Relaxed structures: C2/c Y2SiO5(11-1) on Pnma Ca2Ge(001)

1 cell of Y2SiO5(11-1) on 2 of Ca2Ge(001), with [1-10] along [100]; the film is strained by +1.1% and −4.2% in the plane and +2.0% along its normal. The learned potential PET-MAD placed the film on the substrate, for up to three pairs of terminations. DFT then relaxed up to 6 Å on each side of the interface, with the rest of the substrate held and the rest of the film rigid, and the same atoms of each slab alone.

The interface (40 Ca, 20 Ge, 80 O, 16 Si and 32 Y atoms), relaxed in r2SCAN+rVV10:
188
Lattice="0 7.6155 0 -9.6456 0 0 0 0 57.6" pbc="T T F"
Ca -6.029 3.532 6.543
Ca -1.206 3.532 6.543
Ge -8.443 1.95 7.202
Ge -3.62 1.95 7.202
Ca -8.449 6.615 7.201
Ca -3.626 6.615 7.201
Ca -6.031 1.082 8.704
Ca -1.208 1.082 8.704
Ge -6.037 5.694 8.826
Ge -1.214 5.694 8.826
Ca -8.441 3.701 9.593
Ca -3.619 3.701 9.593
Ca -8.437 7.516 10.872
Ca -3.615 7.516 10.872
Ge -6.029 1.931 11.551
Ge -1.206 1.931 11.551
Ca -6.029 4.983 11.792
Ca -1.206 4.983 11.792
Ca -8.44 2.633 13.166
Ca -3.617 2.633 13.166
Ge -8.44 5.685 13.406
Ge -3.617 5.685 13.406
Ca -6.029 0.141 14.084
Ca -1.206 0.141 14.084
Ca -6.029 3.948 15.374
Ca -1.206 3.948 15.374
Ge -8.44 1.877 16.051
Ge -3.617 1.877 16.051
Ca -8.44 6.441 16.292
Ca -3.617 6.441 16.292
Ca -6.029 1.175 17.665
Ca -1.206 1.175 17.665
Ge -6.029 5.738 17.906
Ge -1.206 5.738 17.906
Ca -8.44 3.667 18.583
Ca -3.617 3.667 18.583
Ca -8.44 7.475 19.873
Ca -3.617 7.475 19.873
Ge -6.029 1.931 20.55
Ge -1.206 1.931 20.55
Ca -6.029 4.983 20.791
Ca -1.206 4.983 20.791
Ca -8.44 2.633 22.164
Ca -3.617 2.633 22.164
Ge -8.44 5.685 22.405
Ge -3.617 5.685 22.405
Ca -1.288 0.15 22.944
Ca -5.989 0.14 23.331
Ca -5.993 3.961 24.343
Ca -1.189 3.799 24.524
Ge -3.536 1.77 24.903
Ge -8.403 1.877 25.166
Ca -8.588 6.524 25.204
Ca -3.52 6.314 25.288
Ge -6.15 6.091 26.491
Ca -1.354 1.06 26.642
Ca -5.321 1.244 27.132
Ca -7.997 3.761 27.341
Ge -1.077 5.458 27.462
Ca -4.253 5.001 28.41
Y -8.502 7.469 28.739
O -0.924 0.918 28.791
O -5.425 3.026 28.854
O -3.84 0.97 29.349
O -8.233 2.129 29.265
Y -0.854 2.917 29.616
O -6.92 5.729 29.733
Si -4.23 2.44 29.828
O -3.003 3.503 29.873
Y -2.18 7.278 30.073
Y -7.059 3.429 30.522
O -4.371 6.133 30.626
O -9.359 6.855 30.791
O -9.216 4.15 30.94
Si -5.989 6.272 30.947
O -4.884 2.652 31.321
O -1.254 1.418 31.444
O -6.511 0.041 31.627
Si -0.151 5.495 31.608
O -1.774 5.601 31.667
O -6.14 5.077 32.081
Y -3.796 4.571 32.342
Y -8.686 0.623 32.458
O -7.482 2.465 32.533
Si -1.884 1.659 32.933
Y -5.441 1.482 33.096
O -9.176 5.613 33.127
O -3.258 0.82 33.178
O -2.145 3.229 33.189
Y -7.286 4.303 33.798
O -0.726 1.063 33.926
O -5.206 3.432 34.052
O -3.294 5.482 34.353
O -7.796 0.289 34.496
Y -1.163 4.672 34.613
O -5.241 0.577 35.162
O -6.332 5.779 35.168
O -8.891 3.609 35.272
Y -3.088 7.451 35.265
Si -6.596 7.341 35.437
O -1.091 6.471 35.828
Y -4.656 4.426 35.946
Y -9.491 0.627 36.033
O -1.99 1.401 36.415
O -2.139 4.008 36.546
Si -8.308 3.638 36.791
O -6.686 3.581 36.752
O -7.119 7.6 36.968
O -3.756 6.273 37.107
Si -2.568 2.62 37.286
O -4.19 2.681 37.325
O -8.735 2.25 37.53
O -8.889 4.857 37.659
Y -1.385 5.633 38.04
Y -6.219 1.831 38.127
O -0.139 7.405 38.242
Si -4.279 6.534 38.637
O -1.984 2.647 38.804
Y -7.787 6.421 38.808
O -4.541 0.48 38.903
O -5.635 5.684 38.914
Y -0.066 1.584 39.463
O -3.081 5.971 39.58
O -7.582 0.773 39.723
O -5.705 2.748 40.056
O -0.561 5.17 40.199
Y -3.574 1.938 40.316
O -8.742 3.045 40.871
O -7.651 5.458 40.864
O -1.655 0.874 40.975
Y -5.499 4.717 40.968
Si -9.006 4.607 41.14
O -3.501 3.736 41.531
Y -7.067 1.692 41.649
Y -2.255 5.508 41.736
O -4.4 6.282 42.118
O -4.549 1.274 42.249
O -9.096 0.846 42.455
Si -1.073 0.904 42.493
O -9.529 4.866 42.671
O -6.167 3.539 42.809
Si -4.979 7.501 42.989
O -6.601 7.562 43.028
O -1.5 7.131 43.233
O -1.654 2.123 43.361
Y -3.796 2.898 43.743
Y -8.629 6.713 43.83
O -2.549 4.671 43.945
Si -6.69 3.799 44.34
Y -0.552 3.687 44.51
O -4.394 7.528 44.507
O -8.045 2.95 44.617
O -6.952 5.362 44.606
Y -2.476 6.465 45.166
O -5.492 3.237 45.283
O -0.347 5.654 45.426
O -8.102 0.061 45.728
O -2.937 2.438 45.848
Y -6.017 6.831 45.993
O -1.513 0.294 46.621
O -0.395 2.717 46.56
Y -7.894 1.993 46.724
O -4.078 5.947 46.732
Si -1.748 1.868 46.803
O -5.87 0.964 47.303
Y -4.63 2.725 47.382
Y -9.484 6.527 47.438
O -7.045 6.096 47.851
O -6.707 3.464 48.044
O -1.839 5.485 48
Si -3.423 5.78 48.207
O -2.343 2.208 48.299
O -8.596 0.793 48.418
O -3.989 4.364 48.797
Si -7.28 4.778 48.809
O -8.905 4.719 48.891
O -3.826 6.941 49.273
Y -6.196 0.049 49.396
Y -1.238 3.934 49.544
O -4.825 1.753 49.876
O -0.738 7.271 49.931
Si -9.161 0.758 49.986
Y -2.549 1.056 50.133
O -6.453 5.135 50.164
O -0.357 2.112 50.312
Y -4.771 3.673 50.661
O -7.8 0.482 50.796
O -2.733 3.214 51.036

The strained slab of C2/c Y2SiO5(11-1) alone (80 O, 16 Si and 32 Y atoms), relaxed in r2SCAN+rVV10:
128
Lattice="0 7.6155 0 -9.6456 0 0 0 0 35.84" pbc="T T F"
O -0.881 0.308 6.791
O -5.468 3.057 7.004
Y -8.484 7.47 7.157
O -3.275 1.412 7.495
Y -1.076 2.467 7.67
O -6.831 5.99 7.653
Si -4.108 2.775 7.816
O -8.439 1.781 7.926
O -2.879 3.869 7.865
Y -2.39 7.208 8.267
Y -7.072 3.479 8.42
O -9.453 4.205 8.533
O -4.374 6.423 8.919
Si -5.999 6.362 9.004
O -9.284 6.785 9.017
O -4.683 2.748 9.38
O -1.277 1.326 9.51
Si -0.205 5.365 9.6
O -6.571 0.074 9.748
O -1.791 5.658 9.808
O -6.23 5.053 9.974
Y -8.643 0.803 10.436
Y -3.796 4.618 10.381
O -7.399 2.563 10.503
Si -1.879 1.663 11.004
Y -5.374 1.534 11.08
O -9.192 5.18 11.072
O -3.231 0.808 11.239
O -2.125 3.236 11.187
Y -7.258 4.302 11.828
O -0.689 1.101 11.964
O -5.168 3.461 12.073
O -3.283 5.486 12.384
O -7.785 0.293 12.527
Y -1.152 4.676 12.644
O -5.229 0.581 13.192
O -6.321 5.783 13.199
O -8.88 3.612 13.303
Y -3.077 7.455 13.296
Si -6.585 7.345 13.467
O -1.08 6.474 13.859
Y -4.645 4.43 13.977
Y -9.479 0.631 14.064
O -1.978 1.405 14.446
O -2.128 4.012 14.577
Si -8.297 3.642 14.821
O -6.675 3.584 14.783
O -7.107 7.604 14.998
O -3.745 6.277 15.137
Si -2.557 2.623 15.316
O -4.179 2.685 15.355
O -8.724 2.253 15.56
O -8.878 4.861 15.689
Y -1.374 5.636 16.071
Y -6.207 1.835 16.158
O -0.127 7.409 16.273
Si -4.268 6.537 16.668
O -1.972 2.651 16.834
Y -7.776 6.425 16.838
O -4.53 0.484 16.934
O -5.623 5.688 16.945
Y -0.055 1.588 17.493
O -3.07 5.975 17.611
O -7.571 0.777 17.754
O -5.693 2.752 18.087
O -0.55 5.174 18.23
Y -3.563 1.941 18.347
O -8.731 3.049 18.902
O -7.64 5.462 18.895
O -1.644 0.878 19.006
Y -5.488 4.721 18.999
Si -8.995 4.611 19.17
O -3.49 3.74 19.562
Y -7.056 1.696 19.68
Y -2.244 5.512 19.766
O -4.389 6.286 20.149
O -4.538 1.278 20.28
O -9.085 0.85 20.486
Si -1.061 0.908 20.524
O -9.518 4.87 20.701
O -6.155 3.543 20.84
Si -4.968 7.505 21.019
O -6.589 7.566 21.058
O -1.489 7.135 21.263
O -1.643 2.127 21.392
Y -3.784 2.902 21.773
Y -8.618 6.716 21.861
O -2.538 4.675 21.976
Si -6.678 3.803 22.371
Y -0.541 3.691 22.541
O -4.383 7.532 22.537
O -8.034 2.954 22.648
O -6.941 5.365 22.637
Y -2.465 6.469 23.196
O -5.48 3.241 23.314
O -0.336 5.658 23.457
O -8.091 0.065 23.759
O -2.926 2.442 23.879
Y -6.006 6.834 24.023
O -0.384 2.721 24.591
O -1.502 0.298 24.652
Si -1.737 1.872 24.834
Y -7.883 1.997 24.754
O -4.067 5.95 24.763
O -5.859 0.968 25.334
Y -4.619 2.729 25.412
Y -9.473 6.531 25.469
O -7.034 6.1 25.882
O -1.827 5.489 26.03
O -6.696 3.468 26.075
Si -3.412 5.784 26.238
O -2.332 2.212 26.329
O -8.585 0.797 26.449
O -3.978 4.367 26.828
Si -7.269 4.782 26.84
O -8.894 4.723 26.922
O -3.815 6.945 27.303
Y -6.185 0.053 27.426
Y -1.227 3.937 27.574
O -4.813 1.757 27.907
Si -9.15 0.762 28.017
O -0.727 7.275 27.962
Y -2.538 1.06 28.164
O -6.441 5.138 28.195
O -0.346 2.116 28.343
Y -4.759 3.676 28.692
O -7.789 0.486 28.827
O -2.721 3.218 29.067
